Relaxed structures from a DFT study of these cases:
- Sn on Ga's site near the interface of amorphous SiO2 on amorphous InGaZnO4 (model 2)
- Sn on Ga's site with added H near the interface of amorphous SiO2 on amorphous InGaZnO4 (model 2)

They can include metastable forms and reference structures, such as a clean host or a free molecule. Learned potentials proposed many of the starting structures, and made any amorphous part.

A periodic cell (Ga19In20O150Si35SnZn20, charge +1), relaxed in HSE06:
245
Lattice="11 0 0 0 11 0 0 0 26.7144" pbc="T T T"
In 0.03 9.038 0.029
O 7.002 1.448 0.146
In 8.418 5.737 0.071
O 3.55 9.066 0.071
Zn 9.057 1.154 0.184
Zn 10.769 3.507 0.589
O 7.247 3.944 0.565
O 6.751 6.893 0.72
Zn 5.91 0.118 0.875
O 6.836 9.451 0.896
O 9.784 10.549 0.963
Ga 2.582 10.523 1.054
Zn 2.733 7.576 1.188
O 9.806 7.838 1.295
Zn 2.391 2.559 1.709
O 4.018 6.268 1.716
O 4.275 0.006 1.756
O 9.568 2.4 1.751
O 1.516 9.168 1.785
O 1.047 4.069 2.011
O 1.682 0.843 2.128
O 9.117 5.335 2.067
In 8.543 9.228 2.223
Zn 10.769 6.558 2.315
Zn 10.608 0.732 2.396
In 7.955 3.43 2.574
In 5.794 6.647 2.578
O 1.539 6.832 2.948
O 3.522 3.322 3.019
In 2.89 5.258 3.17
O 6.67 2.021 3.38
O 7.519 7.639 3.434
Ga 4.615 10.247 3.424
O 8.977 10.786 3.522
O 6.817 5.076 3.647
Ga 1.706 8.589 3.601
O 3.596 8.742 3.72
In 0.122 3.589 3.788
Ga 8.552 5.992 3.798
O 6.402 10.18 3.776
Zn 4.87 2.387 3.993
Zn 1.97 0.798 4.21
O 0.208 1.618 4.207
Ga 7.421 0.653 4.389
O 9.209 4.053 4.37
O 4.495 6.239 4.437
O 10.116 6.726 4.415
O 3.921 0.607 4.459
O 0.991 9.979 4.607
Zn 10.144 0.083 5.11
O 1.584 4.636 5.066
Zn 6.95 8.676 5.1
Ga 5.806 5.143 5.325
Ga 3.774 7.688 5.459
O 8.671 1.317 5.629
O 4.651 3.63 5.598
O 1.857 7.759 5.572
Ga 2.83 3.581 6.049
O 5.073 8.982 5.971
In 0.31 6.333 6.075
O 6.728 6.747 6.149
O 8.353 9.544 6.135
O 6.214 0.952 6.236
O 2.407 1.779 6.215
In 9.048 3.228 6.355
O 7.103 4.244 6.424
In 4.372 0.036 6.458
Ga 1.169 9.459 6.452
O 0.039 10.934 6.891
O 9.627 5.304 7.077
O 4.038 6.652 7.08
Zn 6.172 2.686 7.233
Zn 7.898 0.371 7.263
Ga 0.933 1.463 7.328
O 10.904 2.975 7.314
Ga 7.826 5.812 7.312
O 2.757 9.905 7.259
Zn 5.619 7.752 7.485
O 10.962 8.324 7.505
Ga 9.158 8.861 7.588
O 2.833 4.041 7.822
O 8.052 2.283 8.097
O 1.136 6.115 8.198
Ga 2.999 5.84 8.311
O 8.388 7.394 8.415
Zn 0.073 4.465 8.518
O 4.494 0.629 8.556
Zn 3.391 2.421 8.788
O 8.452 10.122 8.8
O 1.697 1.424 9.011
O 5.423 3.05 9.007
O 7.136 5.381 9.048
O 5.512 8.768 9.038
In 3.624 9.748 9.145
Ga 0.73 7.801 9.274
O 2.665 7.817 9.582
Ga 8.628 2.703 9.763
Ga 8.732 6.171 9.844
Ga 5.684 4.645 9.867
O 3.991 5.513 9.912
O 9.489 4.411 10.036
Zn 9.918 10.578 10.038
O 9.992 1.531 10.079
O 0.533 9.507 10.125
In 7.156 8.932 10.252
In 5.34 1.316 10.401
Ga 0.718 2.058 10.401
O 10.494 6.914 10.418
O 1.137 3.915 10.461
O 3.697 2.538 10.903
O 3.56 10.664 11.02
O 7.4 2.143 11.073
Ga 3.668 7.224 11.1
O 7.973 7.098 11.257
O 6.193 10.593 11.28
Zn 10.907 5.134 11.41
Sn 2.923 4.171 11.535
O 8.808 9.711 11.538
O 5.876 4.717 11.7
O 5.339 7.843 11.712
In 1.632 10.201 11.773
O 0.829 1.112 11.938
O 2.77 5.998 12.134
In 7.742 0.433 12.351
In 9.684 7.911 12.423
O 2.804 8.52 12.373
In 4.61 9.655 12.588
Zn 6.817 3.364 12.703
In 6.651 6.386 12.781
O 10.975 6.141 13.036
O 1.931 3.646 13.136
Zn 1.678 7.229 13.295
O 6.111 1.735 13.352
O 0.285 9.014 13.379
O 8.066 4.511 13.646
In 1.079 1.836 13.86
O 8.208 7.476 13.898
O 1.99 10.886 13.92
O 10.36 3.198 13.995
O 8.533 0.341 14.13
O 5.171 10.541 14.27
O 5.426 6.275 14.357
In 0.843 4.783 14.589
Si 0.895 9.925 14.619
Si 5.361 1.083 14.652
Si 9.063 3.845 14.728
O 3.938 1.86 14.918
O 10.837 0.016 15.205
O 1.806 6.535 15.197
O 3.862 8.129 15.437
Si 9.232 10.741 15.409
Si 8.039 7.932 15.455
O 1.624 3.025 15.567
Si 5.232 7.258 15.59
O 9.062 9.159 15.639
O 8.235 2.893 15.707
O 6.488 8.289 15.716
O 9.908 4.911 15.778
O 1.432 9.024 15.819
O 6.222 1.265 16.022
Si 3.159 2.74 16.034
Si 2.42 7.769 16.078
O 3.964 4.121 16.238
Si 7.643 1.706 16.641
O 8.418 6.818 16.558
O 8.704 0.495 16.715
O 5.066 6.415 16.959
Si 9.373 5.689 17.166
O 2.979 1.912 17.394
Si 4.721 4.921 17.419
O 2.548 7.549 17.65
O 6.087 4.216 17.827
O 8.621 4.641 18.099
O 10.545 6.325 18.073
O 7.569 2.206 18.166
O 0.687 0.825 18.345
Si 7.389 3.738 18.619
Si 1.99 1.791 18.651
O 3.75 4.886 18.694
O 1.425 3.212 19.177
Si 2.588 7.951 19.215
O 9.913 9.789 19.239
Si 10.857 0.094 19.542
O 3.006 9.484 19.456
Si 10.861 6.594 19.667
O 2.945 1.113 19.766
O 1.131 7.57 19.774
O 3.643 7.085 20.052
O 7.297 3.845 20.208
Si 3.811 5.495 20.188
O 9.904 1.159 20.32
O 0.12 5.155 20.379
O 9.691 7.446 20.405
Si 2.603 10.695 20.453
Si 1.258 4.007 20.582
Si 9.316 9.015 20.577
O 1.006 10.632 20.597
O 5.223 5.293 20.876
O 7.728 9.08 20.934
O 2.625 4.768 20.999
Si 6.456 4.454 21.442
O 0.977 2.888 21.72
Si 9.412 0.611 21.771
O 9.857 10.004 21.8
O 7.797 0.556 21.895
O 3.266 10.674 21.897
Si 7.27 10.029 22.197
O 5.854 3.223 22.285
O 7.349 5.46 22.291
O 5.679 9.901 22.272
O 10.072 1.53 22.913
Si 4.437 10.63 22.98
Si 0.492 2.284 23.132
O 9.644 4.997 23.4
O 8.838 7.403 23.357
O 4.944 1.071 23.498
Si 8.286 5.883 23.524
Si 5.329 2.618 23.657
O 7.871 9.73 23.682
O 1.414 1.242 23.991
O 3.967 3.349 24.199
O 0.507 3.492 24.189
O 0.97 6.007 24.278
O 3.875 9.836 24.256
Si 8.897 8.67 24.36
Si 10.808 4.897 24.484
O 6.482 2.861 24.78
O 3.273 7.301 24.791
O 10.333 9.172 24.821
O 7.587 5.645 24.929
Si 4.033 8.64 25.311
Si 2.09 6.364 25.382
O 5.62 8.339 25.433
Si 1.23 1.28 25.614
Si 3.482 3.521 25.721
O 8.198 8.193 25.774
O 2.776 4.954 25.928
O 10.264 4.904 26.034
O 10.815 1.84 26.158
O 2.397 2.365 26.247
O 1.557 10.824 26.23
Si 6.38 2.909 26.393
Si 6.777 8.234 26.521
O 1.351 7.155 26.581
O 4.771 3.172 26.688

A periodic cell (Ga19In20O150Si35SnZn20, net moment 1 μB), relaxed in HSE06:
245
Lattice="11 0 0 0 11 0 0 0 26.7144" pbc="T T T"
In 8.424 5.72 0.049
In 0.053 9.036 0.034
O 7.017 1.427 0.136
O 3.569 9.069 0.065
Zn 9.074 1.144 0.175
O 7.262 3.93 0.542
Zn 10.776 3.501 0.592
O 6.755 6.88 0.695
Zn 5.94 0.11 0.909
O 6.877 9.447 0.884
O 9.807 10.546 0.956
Ga 2.597 10.531 1.053
Zn 2.748 7.583 1.198
O 9.828 7.839 1.292
O 9.562 2.391 1.72
Zn 2.394 2.569 1.721
O 4.037 6.273 1.705
O 4.29 0.003 1.754
O 1.53 9.175 1.776
O 1.044 4.066 2.01
O 9.118 5.332 2.043
O 1.696 0.85 2.116
In 8.57 9.226 2.233
Zn 10.78 6.549 2.315
Zn 10.614 0.743 2.397
In 7.966 3.426 2.568
In 5.809 6.655 2.573
O 1.56 6.839 2.925
O 3.562 3.343 2.979
In 2.914 5.271 3.177
O 6.675 2.015 3.359
O 7.535 7.639 3.422
Ga 4.623 10.251 3.43
O 8.984 10.801 3.512
O 6.823 5.077 3.637
Ga 1.713 8.592 3.603
O 3.605 8.746 3.707
In 0.145 3.611 3.816
Ga 8.562 5.985 3.787
O 6.414 10.182 3.76
Zn 4.88 2.395 3.987
Zn 1.975 0.808 4.22
O 0.21 1.627 4.184
Ga 7.42 0.66 4.398
O 9.21 4.058 4.352
O 4.509 6.254 4.431
O 10.136 6.717 4.386
O 3.931 0.617 4.454
O 0.993 9.992 4.593
Zn 10.145 0.092 5.107
O 1.615 4.655 5.05
Zn 6.958 8.676 5.099
Ga 5.814 5.154 5.323
Ga 3.783 7.7 5.459
O 1.865 7.774 5.548
O 8.682 1.336 5.622
O 4.66 3.64 5.582
O 5.085 8.995 5.962
Ga 2.844 3.597 6.053
In 0.311 6.356 6.079
O 6.729 6.763 6.144
O 8.372 9.555 6.109
O 6.23 0.965 6.215
O 2.4 1.798 6.183
In 9.048 3.249 6.355
O 7.102 4.259 6.427
Ga 1.172 9.477 6.444
In 4.386 0.047 6.459
O 0.048 10.955 6.88
O 9.619 5.324 7.064
O 4.04 6.667 7.077
Zn 6.177 2.697 7.246
O 2.764 9.912 7.243
Zn 7.909 0.398 7.265
Ga 0.939 1.487 7.316
O 10.92 3.007 7.285
Ga 7.822 5.832 7.319
Zn 5.618 7.766 7.495
O 10.964 8.335 7.482
Ga 9.16 8.877 7.575
O 2.858 4.058 7.822
O 8.055 2.304 8.097
O 1.135 6.128 8.189
Ga 3.001 5.861 8.318
O 8.385 7.42 8.416
O 4.505 0.643 8.544
Zn 0.055 4.488 8.516
Zn 3.412 2.441 8.799
O 8.461 10.148 8.779
O 1.715 1.444 8.99
O 5.44 3.061 9.025
O 5.506 8.782 9.05
O 7.123 5.416 9.053
In 3.614 9.766 9.143
Ga 0.728 7.818 9.271
O 2.665 7.822 9.575
Ga 8.632 2.718 9.77
Ga 5.684 4.663 9.881
O 3.99 5.529 9.923
Ga 8.718 6.2 9.857
O 10.011 1.551 10.03
O 9.479 4.434 10.028
Zn 9.936 10.598 10.016
O 0.559 9.537 10.096
In 7.171 8.964 10.241
In 5.334 1.31 10.42
Ga 0.73 2.081 10.375
O 1.133 3.938 10.448
O 10.485 6.94 10.414
O 3.692 2.55 10.911
O 3.565 10.69 11.021
O 7.436 2.151 11.107
Ga 3.647 7.25 11.11
O 7.955 7.117 11.281
O 6.21 10.594 11.313
Zn 10.901 5.162 11.392
Sn 2.918 4.2 11.522
O 8.843 9.74 11.522
O 5.874 4.731 11.719
O 5.312 7.84 11.753
In 1.629 10.226 11.771
O 0.825 1.134 11.916
O 2.724 6.03 12.126
In 7.782 0.441 12.374
In 9.646 7.928 12.443
O 2.786 8.559 12.383
In 4.621 9.676 12.589
Zn 6.81 3.365 12.703
In 6.611 6.404 12.809
O 10.935 6.148 13.037
O 1.918 3.683 13.131
Zn 1.631 7.267 13.276
O 6.139 1.727 13.386
O 0.262 9.012 13.398
O 8.023 4.479 13.728
In 1.074 1.881 13.829
O 8.18 7.469 13.943
O 10.332 3.175 13.967
O 1.9 10.939 13.96
O 8.29 10.982 14.217
O 5.024 10.585 14.307
O 5.417 6.27 14.425
In 0.811 4.812 14.562
Si 0.822 9.948 14.638
Si 5.325 1.11 14.66
Si 9.052 3.789 14.752
O 3.937 1.968 14.897
O 1.762 6.571 15.178
O 10.7 10.97 15.218
Si 8.008 7.856 15.517
O 3.838 8.145 15.464
Si 9.131 10.593 15.49
O 1.583 3.06 15.566
Si 5.2 7.27 15.64
O 8.299 2.765 15.724
O 9.907 4.851 15.803
O 6.471 8.28 15.782
O 9.084 9.014 15.822
O 1.409 9.064 15.833
Si 3.118 2.784 16.029
O 6.162 1.276 16.05
Si 2.378 7.791 16.064
O 3.858 4.185 16.316
O 8.317 6.675 16.579
Si 7.602 1.643 16.667
O 8.596 0.382 16.779
O 4.992 6.458 17.029
Si 9.361 5.624 17.183
O 2.954 1.894 17.356
Si 4.767 4.923 17.422
O 6.208 4.243 17.534
O 2.469 7.526 17.635
O 10.515 6.33 18.066
O 7.516 2.178 18.187
O 8.689 4.555 18.161
O 0.672 0.827 18.345
Si 7.352 3.736 18.543
Si 1.988 1.782 18.628
O 4.037 4.754 18.842
O 1.448 3.214 19.155
Si 2.56 7.927 19.191
O 9.922 9.779 19.245
O 2.974 9.461 19.438
Si 10.853 0.093 19.543
O 2.949 1.094 19.734
Si 10.84 6.575 19.66
O 1.125 7.529 19.798
O 3.652 7.063 19.976
O 7.039 3.946 20.088
O 9.893 1.152 20.322
Si 3.843 5.499 20.258
O 0.081 5.124 20.355
O 9.682 7.437 20.407
Si 2.602 10.683 20.433
Si 1.244 4 20.56
Si 9.32 9.007 20.58
O 1.006 10.643 20.601
O 7.734 9.079 20.936
O 2.583 4.8 20.973
O 5.131 5.406 21.184
Si 6.41 4.488 21.464
O 0.982 2.873 21.696
Si 9.418 0.603 21.779
O 9.864 9.997 21.803
O 7.804 0.547 21.914
O 3.284 10.656 21.867
O 7.454 5.407 22.234
Si 7.28 10.017 22.208
O 5.897 3.198 22.28
O 5.69 9.884 22.277
O 10.085 1.531 22.91
Si 4.44 10.618 22.969
Si 0.513 2.277 23.121
O 8.862 7.393 23.336
O 9.711 4.999 23.379
O 4.943 1.062 23.476
Si 8.34 5.861 23.494
Si 5.349 2.603 23.648
O 7.887 9.71 23.686
O 1.43 1.227 23.973
O 3.993 3.346 24.186
O 0.555 3.488 24.172
O 3.871 9.825 24.24
O 1.018 6.001 24.273
Si 8.919 8.647 24.356
Si 10.856 4.892 24.48
O 6.503 2.829 24.769
O 3.317 7.291 24.792
O 10.351 9.154 24.818
O 7.623 5.608 24.887
Si 4.055 8.643 25.31
Si 2.13 6.36 25.385
O 5.648 8.367 25.421
Si 1.247 1.275 25.601
Si 3.503 3.509 25.711
O 8.217 8.152 25.76
O 2.809 4.946 25.925
O 10.29 4.897 26.018
O 10.829 1.838 26.133
O 2.414 2.358 26.223
O 1.577 10.821 26.218
Si 6.398 2.885 26.384
Si 6.8 8.23 26.515
O 1.382 7.155 26.571
O 4.791 3.15 26.671

A periodic cell (Ga20In20O150Si35Zn20), relaxed in r2SCAN:
245
Lattice="11 0 0 0 11 0 0 0 26.7144" pbc="T T T"
In 0.013 9.053 0.032
In 8.463 5.843 0.112
O 3.53 9.073 0.103
Zn 9.054 1.183 0.227
O 7.017 1.5 0.179
Zn 10.767 3.53 0.608
O 7.256 4.009 0.57
O 6.732 6.949 0.713
O 6.819 9.519 0.892
Zn 5.925 0.21 0.974
O 9.769 10.56 0.979
Ga 2.568 10.528 1.073
Zn 2.7 7.577 1.213
O 9.743 7.81 1.248
Zn 2.39 2.549 1.728
O 3.994 6.252 1.661
O 4.255 0.049 1.772
O 9.583 2.423 1.783
O 1.462 9.185 1.786
O 1.064 4.076 2.011
O 1.654 0.847 2.137
O 9.134 5.346 2.091
In 8.512 9.255 2.246
Zn 10.745 6.595 2.337
Zn 10.595 0.737 2.442
In 7.944 3.461 2.587
In 5.768 6.663 2.559
O 1.531 6.848 2.919
O 3.558 3.324 2.984
In 2.876 5.253 3.156
O 6.653 2.028 3.371
O 7.513 7.664 3.429
Ga 4.618 10.272 3.444
O 8.984 10.835 3.536
O 6.807 5.097 3.64
Ga 1.662 8.605 3.607
O 3.571 8.767 3.659
O 6.422 10.218 3.735
In 0.107 3.611 3.796
Ga 8.543 6.01 3.829
Zn 4.87 2.414 4.017
Zn 1.974 0.819 4.22
O 0.223 1.638 4.247
Ga 7.41 0.696 4.439
O 9.196 4.09 4.39
O 4.5 6.274 4.373
O 10.117 6.789 4.389
O 3.915 0.637 4.464
O 0.97 10.019 4.604
Zn 10.126 0.099 5.144
O 1.594 4.653 5.063
Zn 6.95 8.712 5.09
Ga 5.781 5.186 5.329
Ga 3.772 7.743 5.385
O 1.843 7.788 5.528
O 4.617 3.672 5.598
O 8.688 1.374 5.658
O 5.062 9.051 5.906
Ga 2.819 3.611 6.085
In 0.267 6.364 6.102
O 6.733 6.803 6.121
O 8.372 9.574 6.099
O 6.226 0.985 6.229
O 2.459 1.79 6.264
In 9.084 3.3 6.419
O 7.074 4.277 6.399
Ga 1.152 9.46 6.449
In 4.345 0.111 6.498
O 4.071 6.671 6.934
O 0.027 10.937 6.913
O 9.592 5.359 7.024
Zn 7.92 0.434 7.306
Ga 0.961 1.435 7.346
Zn 6.2 2.722 7.251
O 10.991 2.999 7.294
Ga 7.817 5.858 7.303
O 2.738 9.915 7.254
Zn 5.606 7.808 7.438
O 10.932 8.315 7.469
Ga 9.125 8.875 7.584
O 2.776 4.125 7.876
O 8.076 2.337 8.118
O 1.183 6.156 8.143
Ga 3.082 6.02 8.291
Zn 0.735 4.273 8.502
O 8.356 7.432 8.462
O 4.476 0.644 8.597
O 8.435 10.159 8.778
Zn 3.402 2.502 8.888
O 1.725 1.431 9.029
O 5.407 3.062 8.985
O 7.251 5.283 9.006
O 5.501 8.816 8.982
In 3.596 9.763 9.164
Ga 0.728 7.776 9.254
O 2.67 7.793 9.524
O 4.318 5.81 9.662
Ga 8.639 2.731 9.811
Ga 5.735 4.653 9.846
Ga 8.777 6.096 9.85
O 9.984 1.497 10.045
Zn 9.908 10.553 10.027
O 0.536 9.489 10.078
In 7.138 8.867 10.244
O 9.409 4.368 10.303
Ga 0.704 1.986 10.441
O 1.142 3.831 10.442
O 10.536 6.865 10.403
In 5.293 1.333 10.479
O 3.714 2.66 10.924
Ga 3.782 7.08 11.012
O 7.386 2.09 11.071
O 3.521 10.648 11.066
O 8.028 7.067 11.254
O 6.167 10.556 11.281
Zn 10.926 5.045 11.411
O 8.816 9.677 11.513
Ga 2.754 3.986 11.65
O 6.031 4.717 11.648
O 5.413 7.82 11.669
In 1.609 10.085 11.795
O 2.854 5.774 11.929
O 0.772 1.004 11.96
In 7.75 0.379 12.33
O 2.835 8.368 12.322
In 9.733 7.854 12.387
In 4.611 9.577 12.579
Zn 6.833 3.328 12.669
In 6.72 6.342 12.779
O 0.044 6.093 13.026
O 1.794 3.567 13.118
Zn 1.867 6.953 13.188
O 0.255 9.03 13.324
O 6.113 1.713 13.356
O 8.033 4.506 13.681
In 1.04 1.752 13.882
O 8.261 7.445 13.917
O 2.022 10.802 13.947
O 8.514 0.325 14.142
O 10.293 3.108 14.064
O 5.381 6.318 14.288
O 5.186 10.491 14.258
Si 5.36 1.036 14.639
In 0.801 4.714 14.593
Si 0.881 9.86 14.6
Si 9.016 3.816 14.758
O 3.925 1.798 14.908
O 1.898 6.426 15.17
O 10.848 10.987 15.2
O 3.846 8.153 15.435
Si 9.234 10.733 15.414
Si 5.217 7.269 15.548
Si 8.048 7.917 15.46
O 1.62 2.975 15.593
O 6.49 8.278 15.698
O 9.059 9.154 15.68
O 8.152 2.918 15.761
O 9.888 4.893 15.795
O 1.346 8.908 15.795
O 6.204 1.206 16.033
Si 3.167 2.696 16.022
Si 2.407 7.711 16.045
O 4.006 4.064 16.212
O 8.394 6.804 16.588
O 8.725 0.514 16.721
Si 7.612 1.684 16.66
O 5.053 6.397 16.907
Si 9.361 5.671 17.179
O 3.007 1.89 17.407
Si 4.722 4.906 17.39
O 2.533 7.524 17.632
O 6.089 4.244 17.872
O 8.635 4.61 18.128
O 10.539 6.319 18.079
O 7.522 2.178 18.194
O 0.684 0.808 18.332
Si 1.988 1.781 18.64
Si 7.388 3.719 18.643
O 3.722 4.882 18.651
O 1.409 3.203 19.16
Si 2.58 7.941 19.193
O 9.892 9.78 19.241
O 2.999 9.477 19.45
Si 10.847 0.084 19.53
Si 10.855 6.591 19.672
O 2.925 1.112 19.78
O 1.123 7.573 19.776
O 3.639 7.074 20.03
O 7.321 3.825 20.24
Si 3.81 5.481 20.15
O 9.902 1.161 20.311
O 0.121 5.152 20.39
O 9.68 7.439 20.419
Si 2.589 10.685 20.455
Si 1.258 3.994 20.573
Si 9.299 9.009 20.588
O 0.989 10.611 20.592
O 5.233 5.278 20.824
O 7.708 9.08 20.948
O 2.635 4.748 20.978
Si 6.451 4.452 21.448
O 0.981 2.872 21.712
Si 9.4 0.618 21.765
O 9.843 10.008 21.806
O 7.779 0.571 21.875
O 3.244 10.675 21.905
Si 7.246 10.047 22.2
O 5.824 3.232 22.295
O 7.318 5.468 22.322
O 5.654 9.913 22.289
O 10.06 1.539 22.909
Si 4.408 10.644 23.001
Si 0.488 2.286 23.133
O 9.637 5.022 23.398
O 8.812 7.433 23.353
O 4.925 1.084 23.518
Si 8.275 5.905 23.543
Si 5.313 2.635 23.679
O 7.857 9.769 23.684
O 1.405 1.244 24
O 3.95 3.369 24.219
O 0.505 3.506 24.176
O 0.966 6.026 24.273
O 3.825 9.856 24.273
Si 8.884 8.704 24.358
Si 10.804 4.911 24.485
O 6.476 2.888 24.791
O 3.267 7.312 24.817
O 10.33 9.198 24.805
O 7.605 5.677 24.964
Si 4.011 8.664 25.335
Si 2.073 6.378 25.399
O 5.606 8.393 25.423
Si 1.218 1.284 25.629
Si 3.469 3.535 25.749
O 8.18 8.245 25.773
O 2.74 4.96 25.948
O 10.273 4.916 26.038
O 10.801 1.858 26.165
O 1.541 10.824 26.239
O 2.394 2.361 26.26
Si 6.389 2.962 26.412
Si 6.757 8.298 26.525
O 1.32 7.174 26.586
O 4.772 3.204 26.704

A periodic cell (Ga19HIn20O150Si35SnZn20, charge +2), relaxed in r2SCAN:
246
Lattice="11 0 0 0 11 0 0 0 26.7144" pbc="T T T"
In 10.986 9.025 0.044
In 8.416 5.8 0.093
Zn 9.039 1.162 0.226
O 7.006 1.467 0.175
O 3.526 9.031 0.156
Zn 10.755 3.518 0.587
O 7.257 3.962 0.56
O 6.711 6.902 0.755
Zn 5.88 0.162 0.899
O 6.77 9.472 0.911
O 9.734 10.54 0.996
Ga 2.546 10.495 1.079
Zn 2.661 7.54 1.222
O 9.726 7.801 1.285
Zn 2.385 2.53 1.687
O 3.943 6.217 1.713
O 4.231 0.051 1.769
O 9.598 2.423 1.844
O 1.451 9.158 1.819
O 1.056 4.067 1.997
O 1.621 0.833 2.141
O 9.095 5.325 2.112
In 8.477 9.222 2.245
Zn 10.707 6.571 2.349
Zn 10.576 0.693 2.428
In 7.9 3.433 2.574
In 5.713 6.647 2.587
O 1.471 6.817 2.983
O 3.474 3.267 3.051
In 2.805 5.209 3.171
O 6.624 2.003 3.39
Ga 4.571 10.238 3.414
O 7.457 7.631 3.456
O 6.752 5.06 3.648
Ga 1.658 8.575 3.631
O 8.95 10.79 3.554
In 0.022 3.547 3.712
O 3.56 8.725 3.727
Ga 8.492 5.984 3.829
O 6.358 10.17 3.785
Zn 4.831 2.358 4.008
Zn 1.932 0.778 4.179
O 0.207 1.614 4.304
Ga 7.38 0.643 4.412
O 9.155 4.057 4.416
O 3.848 0.589 4.47
O 4.415 6.204 4.455
O 10.037 6.768 4.452
O 0.947 9.976 4.637
Zn 10.115 0.08 5.143
O 1.512 4.601 5.08
Zn 6.89 8.658 5.104
Ga 5.749 5.127 5.319
Ga 3.725 7.652 5.487
O 4.607 3.6 5.646
O 1.819 7.746 5.596
O 8.636 1.307 5.667
O 5.027 8.95 5.999
Ga 2.764 3.595 6.085
In 0.259 6.308 6.074
O 6.654 6.718 6.138
O 8.268 9.554 6.146
O 6.16 0.936 6.213
O 2.449 1.773 6.407
In 9.023 3.207 6.396
O 7.073 4.223 6.413
In 4.309 10.982 6.45
Ga 1.106 9.445 6.479
O 10.988 10.93 6.937
Zn 6.075 2.7 7.121
O 9.579 5.272 7.127
O 4 6.622 7.129
Zn 7.835 0.348 7.266
Ga 7.772 5.792 7.302
O 2.692 9.867 7.317
Ga 0.886 1.439 7.412
O 10.821 2.93 7.487
Zn 5.594 7.733 7.509
O 10.87 8.304 7.473
Ga 9.058 8.83 7.596
O 2.74 4.055 7.873
O 7.937 2.22 8.182
O 1.056 6.108 8.21
Ga 2.916 5.864 8.36
O 8.225 7.37 8.368
O 4.501 0.564 8.533
Zn 3.373 2.314 8.589
Zn 10.974 4.514 8.581
O 8.345 10.1 8.818
O 5.302 3.11 8.918
O 1.702 1.402 9.095
O 7.187 5.24 9.075
O 5.388 8.655 9.113
Ga 0.64 7.803 9.249
In 3.551 9.712 9.209
O 2.596 7.709 9.645
Ga 8.671 2.702 9.782
Ga 8.722 6.177 9.835
Ga 5.678 4.653 9.863
O 3.901 5.413 9.987
In 5.694 1.339 10.073
O 9.542 4.387 10.135
O 0.469 9.558 10.05
Zn 9.792 10.562 10.055
O 9.998 1.497 10.166
O 10.314 7.065 10.286
In 7.031 8.928 10.313
Ga 0.707 2.039 10.469
O 1.173 3.85 10.797
O 3.829 2.275 10.891
O 7.403 2.198 11.078
O 3.404 10.614 11.081
O 7.819 7.071 11.196
Ga 3.587 7.23 11.24
O 6.09 10.651 11.233
H 3.361 1.484 11.257
Sn 3.083 4.095 11.471
O 8.691 9.721 11.565
O 5.682 4.658 11.738
In 1.482 10.132 11.766
Zn 10.649 4.746 11.877
O 5.239 7.895 11.895
O 1.042 1.199 12.055
In 9.613 7.949 12.294
O 2.938 5.869 12.392
O 2.646 8.382 12.402
In 7.523 0.339 12.549
Zn 6.932 3.407 12.641
In 6.617 6.411 12.796
In 4.333 9.736 12.808
O 10.781 6.343 12.878
O 2.807 3.434 13.326
Zn 1.398 7.167 13.347
O 8.073 4.77 13.441
O 0.282 9.13 13.37
O 6.175 1.906 13.485
O 10.378 3.549 13.563
O 9.017 0.785 13.782
In 0.99 2.176 13.844
O 8.117 7.593 13.839
O 2.428 10.612 13.825
O 5.683 10.558 14.132
In 3.4 5.115 14.399
O 5.258 6.237 14.439
Si 9.181 4.168 14.524
Si 1.143 9.95 14.53
Si 5.621 1.072 14.767
O 0.17 0.177 15.003
Si 9.519 0.061 15.111
O 4.143 1.548 15.231
O 2.126 6.565 15.175
O 8.934 9.573 15.256
O 8.315 3.082 15.363
Si 8.159 8.169 15.357
O 1.702 2.713 15.622
O 4.026 8.28 15.608
O 9.817 5.108 15.7
Si 5.298 7.276 15.731
O 6.596 8.194 15.811
O 1.461 9.009 15.793
O 6.597 1.248 16.051
Si 3.18 2.463 16.141
Si 2.529 7.848 16.122
O 3.937 4.006 16.192
O 9.173 0.851 16.461
Si 8 1.952 16.477
O 8.909 7.337 16.498
O 5.084 6.271 16.98
Si 9.401 5.912 17.063
Si 4.669 4.794 17.483
O 3.086 1.931 17.634
O 2.589 7.6 17.689
O 5.931 3.942 17.914
O 8.216 5.165 17.872
O 8.027 2.531 17.976
O 10.57 6.199 18.142
O 0.708 0.79 18.416
Si 7.431 3.918 18.535
O 3.611 4.869 18.666
Si 1.974 1.779 18.796
O 1.371 3.204 19.252
Si 2.578 7.95 19.276
O 9.854 9.778 19.268
Si 10.827 0.062 19.586
O 3.002 9.477 19.553
Si 10.842 6.564 19.715
O 1.114 7.552 19.798
O 2.874 1.112 19.963
O 7.419 3.939 20.141
O 3.633 7.045 20.078
Si 3.775 5.451 20.187
O 9.886 1.142 20.366
O 9.659 7.427 20.426
O 0.104 5.159 20.497
Si 9.263 8.991 20.61
Si 2.542 10.655 20.576
Si 1.228 3.995 20.661
O 5.243 5.204 20.73
O 0.944 10.549 20.656
O 2.628 4.726 21.049
O 7.671 9.05 20.967
Si 6.502 4.459 21.384
Si 9.363 0.59 21.809
O 0.945 2.865 21.782
O 9.796 9.977 21.844
O 7.741 0.54 21.908
O 3.165 10.592 22.035
Si 7.206 10.013 22.222
O 5.911 3.23 22.251
O 7.307 5.504 22.281
O 5.613 9.882 22.309
O 10.015 1.508 22.964
Si 4.399 10.637 23.05
Si 0.438 2.261 23.184
O 9.594 4.982 23.411
O 8.82 7.409 23.382
O 4.927 1.105 23.458
Si 8.246 5.892 23.535
Si 5.346 2.643 23.627
O 7.801 9.725 23.716
O 1.374 1.219 24.028
O 3.984 3.381 24.185
O 0.455 3.474 24.24
O 0.924 6.005 24.281
Si 8.852 8.682 24.382
O 3.886 9.921 24.397
Si 10.762 4.893 24.496
O 6.492 2.859 24.77
O 3.198 7.349 24.806
O 10.286 9.208 24.838
O 7.549 5.654 24.946
Si 2.042 6.368 25.39
Si 3.994 8.65 25.37
O 5.572 8.298 25.454
Si 1.213 1.262 25.65
Si 3.478 3.529 25.709
O 8.158 8.197 25.804
O 2.747 4.955 25.918
O 10.232 4.913 26.056
O 10.8 1.827 26.22
O 2.4 2.353 26.253
O 1.53 10.797 26.257
Si 6.384 2.929 26.384
Si 6.728 8.24 26.545
O 1.29 7.138 26.604
O 4.771 3.188 26.683
